Relaxed surfaces of Sc7SbS5 (Cmcm)

Miller indices refer to the conventional cell with roughly a = 3.8 Å, b = 12.1 Å, c = 21.9 Å. A slab's termination, or an adsorbate's site, needn't be the most stable one. Unless it was free, the lattice is the bulk crystal's, which may come from another functional.

A (025) slab (30 S, 6 Sb and 42 Sc atoms), relaxed in r2SCAN+rVV10 with the first 35 atoms held:
78
Lattice="3.7333 0 0 1.8667 37.2594 0 0 0 27.6145" pbc="T T F"
Sc 1.867 22.137 11.696
Sc 3.733 9.368 11.814
S 1.867 34.382 11.755
S 1.867 0.244 12.082
S 1.867 11.078 12.152
Sb 1.867 7.145 12.263
S 3.733 3.379 12.496
Sc 1.867 26.131 12.52
Sc 3.733 28.991 12.528
Sc 3.733 12.782 12.684
S 1.867 14.6 12.844
Sc 1.867 31.991 13.1
Sc 3.733 16.374 13.177
Sc 3.733 35.292 13.384
S 1.867 18.208 13.521
Sc 3.733 1.124 13.658
Sc 1.867 4.426 13.942
Sc 3.733 20.042 13.865
S 1.867 21.816 14.198
Sc 3.733 23.634 14.359
Sc 3.733 7.426 14.514
Sc 1.867 10.286 14.522
S 3.733 33.038 14.547
Sb 1.867 29.272 14.779
S 1.867 25.339 14.89
S 1.867 36.172 14.96
Sc 3.733 27.049 15.229
S 1.867 2.034 15.287
Sc 1.867 14.28 15.346
S 3.733 5.156 15.615
S 3.733 15.99 15.684
Sb 3.733 12.056 15.796
S 1.867 8.291 16.028
Sc 3.733 31.043 16.052
Sc 1.867 33.903 16.06
Sc 1.867 0.375 7.535
Sc 1.867 34.894 7.546
Sc 1.867 4.523 8.397
S 3.733 6.248 8.419
S 1.867 32.541 8.55
Sb 3.733 2.239 8.735
S 3.733 35.665 9.018
S 3.733 9.712 9.196
Sc 1.867 7.823 9.38
Sc 1.867 11.428 9.759
S 3.733 13.292 9.858
Sc 1.867 30.52 10.119
Sc 3.733 33.417 10.135
Sc 1.867 36.785 10.382
Sc 1.867 15.032 10.464
S 3.733 16.849 10.459
Sc 3.733 5.398 10.919
Sc 1.867 2.5 10.97
S 1.867 28.153 10.963
Sc 1.867 18.552 11.129
S 3.733 20.377 11.152
Sb 3.733 24.269 11.432
S 3.733 31.281 11.516
Sc 1.867 17.821 15.887
S 3.733 19.532 16.573
Sc 1.867 21.362 16.577
Sc 3.733 36.882 16.671
Sc 3.733 2.954 16.924
S 3.733 23.108 17.179
Sc 1.867 6.1 17.267
Sc 1.867 24.967 17.291
Sc 3.733 9.124 17.359
Sc 1.867 28.579 17.655
S 3.733 26.692 17.845
S 3.733 0.722 18.107
Sb 3.733 34.195 18.293
S 1.867 3.829 18.443
S 3.733 30.175 18.558
Sc 1.867 31.9 18.592
S 3.733 7.029 18.856
Sc 1.867 1.58 19.632
Sc 1.867 35.996 19.561
Sc 3.733 4.705 19.816

A (025) slab (50 S, 10 Sb and 70 Sc atoms), relaxed in r2SCAN+rVV10 with the first 35 atoms held:
130
Lattice="3.7333 0 0 1.8667 37.2594 0 0 0 34.6789" pbc="T T F"
Sc 3.733 27.049 15.229
S 1.867 2.034 15.287
Sc 1.867 14.28 15.346
S 3.733 5.156 15.615
S 3.733 15.99 15.684
Sb 3.733 12.056 15.796
S 1.867 8.291 16.028
Sc 3.733 31.043 16.052
Sc 1.867 33.903 16.06
Sc 1.867 17.694 16.216
S 3.733 19.512 16.376
Sc 3.733 36.903 16.632
Sc 1.867 21.286 16.709
Sc 3.733 2.944 16.916
S 3.733 23.12 17.053
Sc 1.867 6.036 17.19
Sc 1.867 24.954 17.398
Sc 3.733 9.337 17.474
S 3.733 26.728 17.73
Sc 1.867 28.546 17.891
Sc 1.867 12.338 18.047
S 3.733 0.69 18.079
Sc 3.733 15.197 18.055
Sb 3.733 34.184 18.311
S 3.733 30.25 18.422
S 1.867 3.825 18.492
S 3.733 6.946 18.819
Sc 1.867 31.96 18.761
Sc 3.733 19.191 18.878
S 1.867 10.068 19.147
S 1.867 20.902 19.216
Sb 1.867 16.968 19.328
Sc 1.867 1.555 19.592
S 3.733 13.202 19.56
Sc 1.867 35.954 19.584
Sc 1.867 0.366 7.546
Sc 1.867 34.902 7.57
Sc 1.867 4.507 8.368
S 3.733 6.227 8.369
S 1.867 32.557 8.574
Sb 3.733 2.232 8.734
S 3.733 35.67 9.048
S 3.733 9.683 9.136
Sc 1.867 7.794 9.364
Sc 1.867 11.37 9.777
S 3.733 13.248 9.822
Sc 1.867 30.542 10.125
Sc 3.733 33.424 10.177
Sc 1.867 36.798 10.404
Sc 1.867 14.963 10.493
S 3.733 16.79 10.482
Sc 3.733 5.411 10.877
S 1.867 28.149 10.9
Sc 1.867 2.507 10.965
Sc 1.867 18.475 11.184
S 3.733 20.282 11.161
Sb 3.733 24.174 11.455
S 3.733 31.273 11.539
Sc 3.733 9.3 11.721
Sc 1.867 22.041 11.685
S 1.867 34.401 11.787
S 1.867 0.261 12.108
S 1.867 11.008 12.192
Sb 1.867 7.11 12.291
Sc 1.867 26.103 12.394
S 3.733 3.425 12.464
Sc 3.733 12.768 12.483
Sc 3.733 28.936 12.477
S 1.867 14.524 12.895
Sc 3.733 16.314 13.138
Sc 1.867 32.032 13.106
Sc 3.733 35.309 13.403
S 1.867 18.122 13.625
Sc 3.733 1.164 13.66
Sc 3.733 19.965 13.828
Sc 1.867 4.406 13.956
S 1.867 21.744 14.173
Sc 3.733 23.553 14.409
Sc 3.733 7.432 14.528
Sc 1.867 10.286 14.536
S 3.733 33.051 14.572
S 1.867 25.323 14.845
Sb 1.867 29.275 14.785
S 1.867 36.187 14.968
Sc 3.733 22.604 19.784
S 1.867 24.434 19.947
Sc 3.733 4.572 20.153
Sc 3.733 26.211 20.289
Sc 1.867 7.834 20.457
S 1.867 28.074 20.484
Sc 3.733 10.959 20.726
Sc 1.867 14.218 20.987
Sc 3.733 29.893 20.967
S 1.867 31.682 21.214
Sc 3.733 17.251 21.547
S 1.867 5.564 21.643
Sc 1.867 20.188 21.605
Sc 3.733 33.442 21.626
Sb 3.733 1.864 21.828
S 1.867 35.207 21.921
S 3.733 8.744 22.03
S 1.867 11.854 22.344
Sc 3.733 36.923 22.389
Sc 1.867 24.099 22.452
S 3.733 15.005 22.66
Sb 3.733 21.914 22.909
S 3.733 25.859 22.947
Sc 1.867 27.676 22.919
S 1.867 18.127 23.012
Sc 3.733 6.481 23.144
Sc 1.867 3.572 23.235
S 3.733 29.384 23.617
Sc 1.867 31.224 23.611
Sc 1.867 9.435 23.755
Sc 3.733 12.803 23.971
Sc 1.867 15.95 24.297
S 3.733 32.95 24.282
Sc 1.867 34.839 24.333
Sc 3.733 18.971 24.355
Sc 3.733 1.171 24.75
S 3.733 36.532 24.974
S 3.733 10.566 25.165
Sb 1.867 6.746 25.37
S 1.867 13.682 25.488
S 1.867 2.743 25.74
Sc 3.733 4.465 25.743
S 3.733 16.892 25.874
Sc 3.733 8.57 26.613
Sc 1.867 11.432 26.684
Sc 3.733 14.571 26.851

A (135) slab (50 S, 10 Sb and 70 Sc atoms), relaxed in r2SCAN+rVV10 with the first 57 atoms held:
130
Lattice="8.2439 0 0 -3.8076 25.7076 0 0 0 28.6547" pbc="T T F"
Sc 0.664 14.7 11.775
S 0.539 0.843 11.931
S 3.172 15.488 12.009
S 1.368 4.425 12.087
Sc 5.68 16.276 12.243
S -0.096 17.062 12.431
Sc 1.559 23.648 12.377
Sc 6.316 1.353 12.559
Sc -0.484 8.623 12.705
Sc 2.324 18.012 12.67
Sc 7.192 5.051 12.84
Sb 2.385 8.563 12.799
S 4.835 18.605 12.785
Sc -0.977 19.374 12.923
S -0.873 24.105 13.011
S 3.808 1.904 13.168
S 4.681 5.411 13.326
Sc 4.785 10.142 13.413
Sb 1.423 20.953 13.537
Sc -3.384 24.465 13.496
S -1.027 10.911 13.551
Sc 4.291 20.893 13.631
Sc 1.484 11.504 13.666
Sc 1.299 2.456 13.778
S 3.904 12.454 13.905
Sc 2.249 5.867 13.959
Sc -1.872 13.24 14.093
S 2.44 25.091 14.25
S 0.636 14.028 14.327
S 7.076 2.965 14.405
Sc 3.144 14.816 14.561
S 5.612 15.602 14.749
Sc -0.977 22.188 14.696
Sc -0.028 25.6 14.877
Sc 5.224 7.163 15.023
Sc -0.213 16.552 14.989
Sb -0.151 7.103 15.118
S 2.299 17.145 15.104
Sc 4.656 3.591 15.158
Sc 4.731 17.914 15.242
S 4.835 22.645 15.329
S 1.272 0.444 15.487
S 2.145 3.951 15.644
Sc 2.249 8.682 15.732
Sc 2.324 23.005 15.815
S 4.681 9.451 15.87
Sc 1.755 19.433 15.95
Sb -1.113 19.493 15.855
Sc -1.052 10.044 15.984
Sc 7.007 0.996 16.096
S 1.368 10.994 16.224
Sc -0.287 4.408 16.277
Sc 3.835 11.78 16.412
S 6.344 12.568 16.646
S -0.096 23.631 16.568
S 4.54 1.505 16.724
Sc 0.608 13.356 16.88
S 6.154 7.222 7.491
Sb -0.584 11.711 8.061
Sc 4.845 11.608 8.33
Sc 4.014 7.927 8.566
S 1.515 8.212 8.585
S 4.075 13.931 8.663
Sc 1.683 13.126 8.895
Sc -0.895 8.74 9.11
Sc -1.702 14.461 9.248
S 0.737 15.423 9.175
Sc 6.239 5.469 9.296
Sc 3.231 16.128 9.642
S 5.692 16.954 9.582
S 3.809 5.741 9.773
S 2.385 18.521 9.946
Sc -0.103 17.695 10.057
Sc 2.084 10.065 10.253
S -0.968 20.095 10.305
Sc 4.03 25.006 10.27
Sc 0.545 2.805 10.428
Sc 4.829 19.289 10.439
Sb 5.018 9.929 10.532
Sc 1.543 6.638 10.625
S 1.614 25.56 10.629
Sc 1.464 20.704 10.703
S 6.359 3.366 10.838
Sb 3.905 22.245 10.92
S -1.003 6.907 11.003
Sc -0.9 11.624 11.032
Sc 4.068 12.994 11.248
Sc 2.976 0.303 11.342
S 1.553 12.352 11.262
Sc -1.538 22.285 11.425
Sc 3.894 3.893 11.517
Sc 4.769 7.296 11.652
S -1.793 13.905 11.657
S 3.066 14.148 16.998
Sc 4.733 20.769 17.002
Sc -2.599 24.147 17.124
Sc 2.803 5.763 17.242
Sc 2.109 2.05 17.3
Sc 5.45 15.06 17.407
S -0.277 15.694 17.391
Sc 2.174 16.428 17.623
Sb 5.604 5.815 17.721
S 2.275 21.132 17.667
S 3.182 24.681 17.77
S -0.329 2.486 18.028
Sc -0.195 7.346 17.952
Sb 4.5 18.129 18.128
Sc 4.681 8.766 18.215
S 2.236 7.956 18.349
Sc -0.146 21.708 18.342
Sc 0.758 25.146 18.322
Sc 5.505 3.061 18.355
Sc -0.822 17.975 18.373
Sc 1.375 10.355 18.596
S -1.115 9.528 18.707
S -2.625 22.324 18.901
Sc 6.287 11.92 19.011
S 3.824 11.096 19.072
Sc 2.978 13.584 19.408
Sc 3.078 22.614 19.445
S 0.537 12.624 19.477
Sc 2.148 19.26 19.553
Sc -0.407 14.917 19.758
S 5.445 14.113 19.991
S -0.265 19.782 20.063
Sc -2.755 20.136 20.092
S 0.768 23.405 20.054
Sc 4.676 16.433 20.32
Sb 1.869 16.308 20.603
S 3.355 20.736 21.17

A (013) slab (40 S, 8 Sb and 56 Sc atoms), relaxed in r2SCAN+rVV10 with the first 40 atoms held:
104
Lattice="3.7333 0 0 0 42.3188 0 0 0 27.3545" pbc="T T F"
Sc 1.867 31.251 11.741
S 0 33.076 11.749
Sb 0 25.598 11.792
S 1.867 9.272 11.906
Sc 1.867 34.871 11.932
S 0 12.43 12.057
S 1.867 15.568 12.122
S 0 36.728 12.122
S 0 18.706 12.188
S 1.867 21.864 12.338
Sc 1.867 38.584 12.312
Sb 0 5.539 12.452
S 0 40.379 12.496
Sc 1.867 42.204 12.504
S 0 1.629 12.892
Sc 1.867 3.361 13.086
Sc 0 10.26 13.342
Sc 1.867 7.41 13.573
Sc 1.867 13.298 13.662
Sc 0 16.611 13.67
Sc 1.867 19.715 13.685
Sc 0 23.028 13.692
Sc 0 28.916 13.781
Sc 1.867 26.066 14.012
Sc 0 32.965 14.269
S 1.867 34.697 14.463
Sb 1.867 30.787 14.902
Sc 0 36.44 14.851
S 1.867 38.265 14.859
S 0 14.461 15.016
Sc 0 40.061 15.042
S 1.867 17.62 15.166
S 0 20.758 15.232
S 1.867 41.917 15.232
S 1.867 23.896 15.298
Sc 0 1.455 15.422
S 0 27.054 15.448
S 1.867 3.25 15.606
Sc 0 5.075 15.614
Sb 1.867 10.728 15.562
Sc 0 18.544 7.604
Sc 1.867 15.708 7.742
Sc 0 6.26 7.773
Sc 0 12.633 7.813
S 1.867 24.386 8.016
Sc 0 22.674 8.139
S 1.867 27.904 8.48
S 0 4.047 8.726
Sb 1.867 20.448 8.704
Sc 0 26.036 8.848
S 1.867 7.347 8.896
S 1.867 31.509 8.911
S 0 10.435 8.967
Sc 0 29.64 8.974
S 1.867 13.571 9.14
S 0 16.669 9.203
S 1.867 35.104 9.189
Sc 0 33.294 9.341
Sb 1.867 0.224 9.537
S 1.867 38.662 9.593
Sc 0 36.838 9.688
Sc 0 40.448 9.984
Sc 1.867 5.065 10.193
Sc 0 2.195 10.4
Sc 0 8.225 10.445
Sc 1.867 11.39 10.487
Sc 1.867 17.883 10.526
Sc 0 14.546 10.579
Sc 1.867 23.742 10.581
Sc 0 20.867 10.903
Sc 1.867 27.745 11.095
S 0 29.493 11.402
S 1.867 6.833 15.952
Sc 0 8.581 16.26
Sc 1.867 15.458 16.452
Sc 0 12.584 16.773
Sc 0 18.443 16.829
Sc 1.867 21.78 16.775
Sc 0 24.936 16.867
Sc 1.867 28.101 16.91
Sc 1.867 34.131 16.954
Sc 0 31.261 17.161
Sc 1.867 38.196 17.37
Sc 1.867 41.806 17.666
Sb 0 36.102 17.818
S 0 39.983 17.761
Sc 1.867 3.032 18.013
S 0 1.222 18.166
S 1.867 19.657 18.152
S 0 22.754 18.215
S 0 4.817 18.444
Sc 1.867 6.686 18.381
S 1.867 25.891 18.388
Sc 1.867 10.29 18.507
S 0 28.979 18.459
S 1.867 32.279 18.628
Sb 0 15.878 18.651
S 0 8.422 18.874
Sc 1.867 13.652 19.215
S 0 11.94 19.338
Sc 1.867 23.693 19.542
Sc 0 20.618 19.613
Sc 1.867 30.066 19.581
Sc 1.867 17.782 19.751

A (131) slab (40 S, 8 Sb and 56 Sc atoms), relaxed in r2SCAN+rVV10 with the first 41 atoms held:
104
Lattice="8.2439 0 0 2.536 21.9255 0 0 0 27.0992" pbc="T T F"
Sc 5.495 7.052 11.364
S 3.904 18.951 11.378
Sc 4.785 13.348 11.494
Sc 9.728 17.989 11.563
S 7.217 17.403 11.71
S 3.075 7.938 11.782
Sc 7.76 14.972 11.911
Sc 4.785 16.648 11.91
Sb 2.385 14.958 12.022
Sc 8.852 8.665 12.135
S 6.344 9.422 12.454
Sc 3.835 10.18 12.773
Sb 2.059 3.886 12.887
Sc 7.902 2.196 12.998
Sc 4.927 3.872 12.997
S 1.368 10.906 13.126
S 5.471 1.441 13.198
Sc 2.959 0.855 13.345
Sc 7.902 5.496 13.414
Sc 7.192 11.792 13.544
S 3.075 21.818 13.53
Sc 8.852 21.027 13.692
S 5.471 6.178 13.795
S 4.681 12.324 13.832
S 6.344 20.214 13.813
Sc 3.835 19.401 13.935
Sc 2.959 6.709 14.082
S 9.612 18.609 14.097
Sc 2.249 13.006 14.213
Sc 7.192 17.647 14.281
S 4.681 17.061 14.428
S 8.783 7.595 14.5
Sc 5.224 14.63 14.629
Sc 2.249 16.306 14.628
Sb 8.093 14.616 14.74
Sc 6.316 8.322 14.853
S 3.808 9.08 15.172
Sc 1.299 9.837 15.491
Sb 7.766 3.544 15.605
Sc 5.366 1.853 15.717
Sc 2.391 3.53 15.716
Sb 7.091 4.644 7.192
S 2.25 2.135 7.597
Sc 4.711 2.927 7.73
Sc 1.625 4.56 7.739
S 5.589 0.579 7.933
Sc 8.027 1.505 8.108
Sc 4.696 6.133 8.13
S 2.241 6.945 8.216
S 3.166 20.917 8.294
Sc 5.645 21.812 8.437
S 6.442 19.354 8.584
Sc 8.932 20.202 8.721
Sc 8.009 7.41 8.849
S 9.757 17.776 8.751
S 5.567 8.351 8.926
Sc 3.99 18.471 8.98
Sb 5.068 15.534 9.1
Sc 2.279 15.489 9.327
Sc 7.366 17.123 9.261
Sc 3.085 8.953 9.545
S 8.838 9.825 9.657
Sc 7.506 4.24 10.132
Sb 4.628 4.245 10.237
Sc 6.343 10.423 10.226
Sc 2.197 2.557 10.255
S 3.871 11.286 10.317
S 7.997 1.807 10.538
Sc 5.485 1.237 10.583
Sc 2.18 5.85 10.677
S 3.074 0.263 10.874
Sc 1.411 12.031 10.897
S 7.182 12.678 11.039
Sc 3.141 21.388 10.97
S 7.992 6.501 11.126
S 8.876 20.58 11.147
Sc 6.367 19.758 11.256
S 7.089 10.595 15.772
Sc 0.497 0.413 15.921
S 2.963 1.144 16.107
Sc 5.346 5.171 16.083
Sc 4.613 11.324 16.245
Sc 6.348 20.679 16.204
S 8.837 21.522 16.371
S 2.083 12.032 16.489
Sc 9.671 19.073 16.505
S 3.873 19.954 16.628
S 2.941 5.753 16.676
Sc 8.713 6.502 16.681
Sc 4.729 17.455 16.848
S 7.181 18.385 16.93
Sc 7.829 12.708 16.988
Sc 8.108 16.1 17.181
S 6.266 7.18 17.315
Sc 2.926 14.271 17.259
S 2.289 16.773 17.297
Sc 3.765 8.043 17.392
Sb 5.669 14.826 17.844
S 1.258 8.661 17.923
Sc 7.004 9.567 18.016
S 4.526 10.06 18.732
Sc 2.063 10.959 18.671
Sc 5.447 12.324 19.133
S 7.885 11.583 19.35

A (132) slab (40 S, 8 Sb and 56 Sc atoms), relaxed in r2SCAN+rVV10:
104
Lattice="8.2439 0 0 -3.1718 22.4332 0 0 0 27.2299" pbc="T T F"
S -0.904 7.187 7.869
Sc 1.524 6.43 8.009
Sc 4.914 7.748 8.585
S 2.451 8.63 8.651
Sb 1.258 3.745 8.784
S 4.674 1.852 9.213
Sc -0.024 9.04 9.419
S 8.028 0.191 9.456
Sc 7.092 2.486 9.511
Sc 3.987 4.333 9.54
S -0.063 21.054 9.54
S 5.717 9.932 9.614
S -1.68 17.914 9.561
S 3.218 19.503 9.638
Sc 2.241 1.109 9.651
Sb 1.887 15.653 9.656
Sc 2.363 21.943 9.832
Sc -2.525 20.285 9.889
Sc -0.923 15.589 9.968
Sc 4.177 17.219 10.041
Sc 0.788 18.555 9.964
Sc 7.39 5.795 10.097
Sc 3.196 10.463 10.23
S 0.712 11.307 10.376
S 4.893 6.423 10.615
Sc 2.382 7.126 11.004
Sc 6.515 11.987 11.057
S 4.028 12.61 11.234
S -0.108 7.753 11.529
Sc 1.619 13.27 11.649
Sc 4.7 2.02 11.874
Sc 1.797 3.725 11.876
Sc 5.677 8.465 11.879
Sc 7.98 0.619 12.118
S 2.244 1.244 12.133
Sb 7.196 3.651 12.156
Sc 4.646 14.803 12.229
Sc -0.074 21.276 12.233
Sc -1.654 17.798 12.332
Sc 3.18 19.629 12.309
S -2.553 20.422 12.338
S 2.389 22.091 12.313
S 3.195 9.208 12.353
S 0.727 18.831 12.424
Sc 1.602 16.453 12.547
S 4.051 17.239 12.536
Sb -0.738 14.691 12.573
Sc 0.697 9.905 12.686
Sc 4.732 5.198 12.752
S 6.446 10.602 13.125
S 2.289 5.769 13.289
Sc -0.197 6.29 13.61
Sc 4.005 11.458 13.62
S 1.519 11.98 13.941
S 5.606 7.147 14.105
Sc 3.111 7.843 14.544
Sc -0.924 12.55 14.478
S 8 0.51 14.694
Sc 2.205 1.296 14.683
Sb 4.545 3.057 14.656
S -0.091 21.351 14.806
S 0.613 8.54 14.877
S -1.753 18.091 14.917
S 3.189 19.759 14.892
Sc -2.544 20.553 14.92
Sc 2.29 22.384 14.897
Sc 7.405 2.945 15.001
Sc 0.709 18.905 14.997
Sb 4.855 14.098 15.074
S 1.563 16.504 15.097
Sc 4.072 17.129 15.112
Sc 6.374 9.284 15.351
Sc 2.011 14.024 15.354
Sc -0.892 15.729 15.356
Sc 2.189 4.478 15.581
S 3.916 9.996 15.701
S -0.22 5.139 15.996
Sc 5.537 5.762 16.173
Sc 1.426 10.622 16.226
S -1.086 11.326 16.615
S 3.096 6.442 16.854
Sc 0.611 7.285 17
Sc 4.662 11.954 17.133
Sc 7.875 0.53 17.188
Sc 4.731 2.16 17.262
Sc 3.161 19.897 17.341
Sc -0.152 21.627 17.266
Sc -1.728 18.238 17.398
Sb 1.92 2.095 17.573
S 6.335 7.816 17.616
Sc 1.567 16.64 17.579
S -2.582 20.679 17.591
Sc -0.18 13.415 17.69
Sc 4.959 15.263 17.719
S 0.699 19.128 17.69
S 2.316 22.268 17.669
Sc 3.832 8.709 17.811
S 4.023 17.557 17.773
S -0.867 15.896 18.017
Sb 2.55 14.004 18.446
S 1.357 9.118 18.579
Sc -1.106 10 18.645
Sc 2.284 11.319 19.221
S 4.712 10.561 19.36

A (025) slab (30 S, 6 Sb and 42 Sc atoms), relaxed in r2SCAN+rVV10 with the first 33 atoms held:
78
Lattice="3.7333 0 0 1.8667 37.2594 0 0 0 27.0422" pbc="T T F"
S 3.733 20.427 11.358
S 3.733 31.26 11.428
Sc 1.867 22.137 11.696
Sc 3.733 9.368 11.814
S 1.867 34.382 11.755
S 1.867 0.244 12.082
S 1.867 11.078 12.152
Sb 1.867 7.145 12.263
S 3.733 3.379 12.496
Sc 1.867 26.131 12.52
Sc 3.733 28.991 12.528
Sc 3.733 12.782 12.684
S 1.867 14.6 12.844
Sc 1.867 31.991 13.1
Sc 3.733 16.374 13.177
Sc 3.733 35.292 13.384
S 1.867 18.208 13.521
Sc 3.733 1.124 13.658
Sc 1.867 4.426 13.942
Sc 3.733 20.042 13.865
S 1.867 21.816 14.198
Sc 3.733 23.634 14.359
Sc 3.733 7.426 14.514
Sc 1.867 10.286 14.522
S 3.733 33.038 14.547
Sb 1.867 29.272 14.779
S 1.867 25.339 14.89
S 1.867 36.172 14.96
Sc 3.733 27.049 15.229
S 1.867 2.034 15.287
Sc 1.867 14.28 15.346
S 3.733 5.156 15.615
S 3.733 15.99 15.684
Sc 1.867 0.396 7.534
Sc 1.867 34.916 7.526
Sc 1.867 4.534 8.395
S 3.733 6.259 8.419
S 1.867 32.572 8.526
Sb 3.733 2.253 8.735
S 3.733 35.684 9.005
S 3.733 9.728 9.196
Sc 1.867 7.835 9.379
Sc 1.867 11.444 9.761
Sc 3.733 27.136 9.767
S 3.733 13.314 9.867
Sc 1.867 30.39 9.887
Sc 3.733 33.445 10.113
Sc 1.867 36.775 10.389
Sc 1.867 15.064 10.47
S 3.733 16.891 10.458
Sc 3.733 5.399 10.919
Sc 1.867 2.503 10.969
S 1.867 28.129 11.044
Sc 1.867 18.596 11.153
Sb 3.733 24.359 11.22
Sb 3.733 12.072 15.797
Sc 1.867 17.819 15.889
S 1.867 8.249 15.97
Sc 3.733 31.019 16.127
Sc 1.867 33.909 16.07
S 3.733 19.524 16.584
Sc 1.867 21.352 16.571
Sc 3.733 36.854 16.665
Sc 3.733 2.973 16.923
S 3.733 23.101 17.175
Sc 3.733 9.18 17.254
Sc 1.867 24.97 17.28
Sc 1.867 6.137 17.404
Sc 1.867 28.577 17.662
S 3.733 26.688 17.844
S 3.733 0.714 18.024
Sb 3.733 34.143 18.303
S 1.867 3.776 18.519
S 3.733 30.148 18.625
Sc 1.867 31.868 18.647
S 3.733 7.22 18.763
Sc 1.867 1.449 19.524
Sc 1.867 35.996 19.507

A (013) slab (40 S, 8 Sb and 56 Sc atoms), relaxed in r2SCAN+rVV10 with the first 40 atoms held:
104
Lattice="3.7333 0 0 0 42.3188 0 0 0 27.3248" pbc="T T F"
Sc 0 14.879 11.726
S 1.867 16.704 11.734
Sb 1.867 9.226 11.778
Sc 0 18.5 11.918
S 0 35.219 11.892
S 1.867 38.377 12.042
S 1.867 20.356 12.107
S 0 41.515 12.107
S 1.867 2.335 12.173
S 0 5.493 12.323
Sc 0 22.212 12.297
Sb 1.867 31.486 12.437
S 1.867 24.008 12.481
Sc 0 25.833 12.489
S 1.867 27.576 12.877
Sc 0 29.308 13.071
Sc 1.867 36.207 13.328
Sc 0 33.357 13.558
Sc 0 39.245 13.647
Sc 1.867 0.239 13.655
Sc 0 3.343 13.67
Sc 1.867 6.656 13.677
Sc 1.867 12.544 13.766
Sc 0 9.694 13.997
Sc 1.867 16.593 14.254
S 0 18.326 14.448
Sc 1.867 20.069 14.836
S 0 21.894 14.844
Sb 0 14.415 14.888
Sc 1.867 23.689 15.027
S 1.867 40.408 15.002
S 0 1.248 15.152
S 1.867 4.386 15.217
S 0 25.545 15.217
S 0 7.524 15.283
S 1.867 10.682 15.433
Sc 1.867 27.402 15.407
Sb 0 36.675 15.547
S 0 29.197 15.591
Sc 1.867 31.022 15.599
Sc 1.867 2.165 7.596
Sc 0 35.476 7.699
Sc 1.867 38.382 7.681
Sc 0 41.71 7.727
S 0 8.012 7.997
Sc 1.867 6.302 8.12
S 0 11.528 8.465
Sb 0 4.076 8.688
Sc 1.867 9.664 8.832
S 1.867 29.974 8.773
S 0 15.133 8.895
S 0 33.268 8.911
Sc 1.867 13.263 8.959
S 0 39.506 9.02
S 1.867 36.323 9.094
S 1.867 0.289 9.202
S 0 18.728 9.175
Sc 1.867 16.919 9.328
Sb 0 26.149 9.525
S 0 22.282 9.577
Sc 1.867 20.462 9.672
Sc 1.867 24.06 9.972
Sc 0 31.002 10.013
Sc 1.867 28.13 10.373
Sc 0 1.506 10.513
Sc 1.867 34.154 10.466
Sc 0 37.375 10.5
Sc 1.867 40.476 10.54
Sc 0 7.37 10.566
Sc 1.867 4.492 10.883
Sc 0 11.374 11.078
S 1.867 13.12 11.387
S 0 32.781 15.937
Sc 1.867 34.527 16.247
Sc 0 41.409 16.442
Sc 1.867 2.076 16.812
Sc 0 5.425 16.785
Sc 1.867 8.526 16.825
Sc 1.867 38.531 16.759
Sc 0 11.748 16.859
Sc 0 17.771 16.951
Sc 1.867 14.899 17.311
Sc 0 21.841 17.352
S 1.867 23.62 17.748
Sc 0 25.439 17.653
Sb 1.867 19.752 17.8
Sc 0 28.982 17.997
S 0 3.293 18.122
S 0 9.579 18.231
S 1.867 27.173 18.15
S 1.867 6.396 18.305
S 1.867 12.633 18.414
S 1.867 30.768 18.43
Sc 0 32.638 18.366
Sc 0 36.238 18.493
S 0 15.927 18.552
Sb 1.867 41.825 18.637
S 1.867 34.373 18.86
Sc 0 39.599 19.205
S 1.867 37.889 19.328
Sc 1.867 4.191 19.598
Sc 0 7.519 19.644
Sc 1.867 10.425 19.626
Sc 0 1.417 19.729

A (001) slab (20 S, 4 Sb and 28 Sc atoms), relaxed in r2SCAN+rVV10 with the first 32 atoms held:
52
Lattice="6.3314 0 0 -2.2014 7.1348 0 0 0 36.6537" pbc="T T F"
Sc 2.03 0.626 12.016
Sc 0.929 4.194 12.016
Sc 5.588 1.724 13.68
Sb 2.953 2.865 13.68
Sc 4.487 5.291 13.68
Sb 1.853 6.432 13.68
Sc 2.03 0.626 15.343
Sc 0.929 4.194 15.343
S -0.036 1.942 16.067
S -1.137 5.51 16.067
Sc 4.126 3.227 16.63
Sc 3.025 6.794 16.63
S 3.177 0.98 17.561
S 2.076 4.548 17.561
Sc 1.065 2.282 18.327
Sc -0.036 5.849 18.327
S 0 0 19.118
S -1.101 3.567 19.118
Sc 4.166 1.285 19.91
Sc 3.065 4.853 19.91
S 2.054 2.587 20.675
S 0.953 6.155 20.675
Sc 1.105 0.341 21.606
Sc 0.004 3.908 21.606
S 5.267 1.625 22.17
S 4.166 5.192 22.17
Sc 3.201 2.941 22.893
Sc 2.1 6.509 22.893
Sb 2.277 0.703 24.557
Sc -0.357 1.843 24.557
Sb 1.177 4.27 24.557
Sc -1.458 5.411 24.557
Sc 4.434 1.367 7.814
S 0.056 0.021 8.195
S -1.018 3.584 8.187
Sc 1.032 2.264 9.129
Sc -0.132 5.831 9.114
S 2.057 4.554 9.703
S 3.159 0.965 9.83
Sc 4.13 3.244 10.596
Sc 3.048 6.787 10.592
S -0.053 1.942 11.316
S -1.16 5.5 11.31
Sc 3.164 2.922 26.287
Sc 2.045 6.5 26.305
S 5.225 1.605 27.027
S 4.142 5.187 26.982
Sc 1.134 0.383 27.248
Sc 0.041 3.888 27.22
S 1.873 2.514 28.491
S 0.704 6.092 28.509
Sc 2.64 4.744 28.881
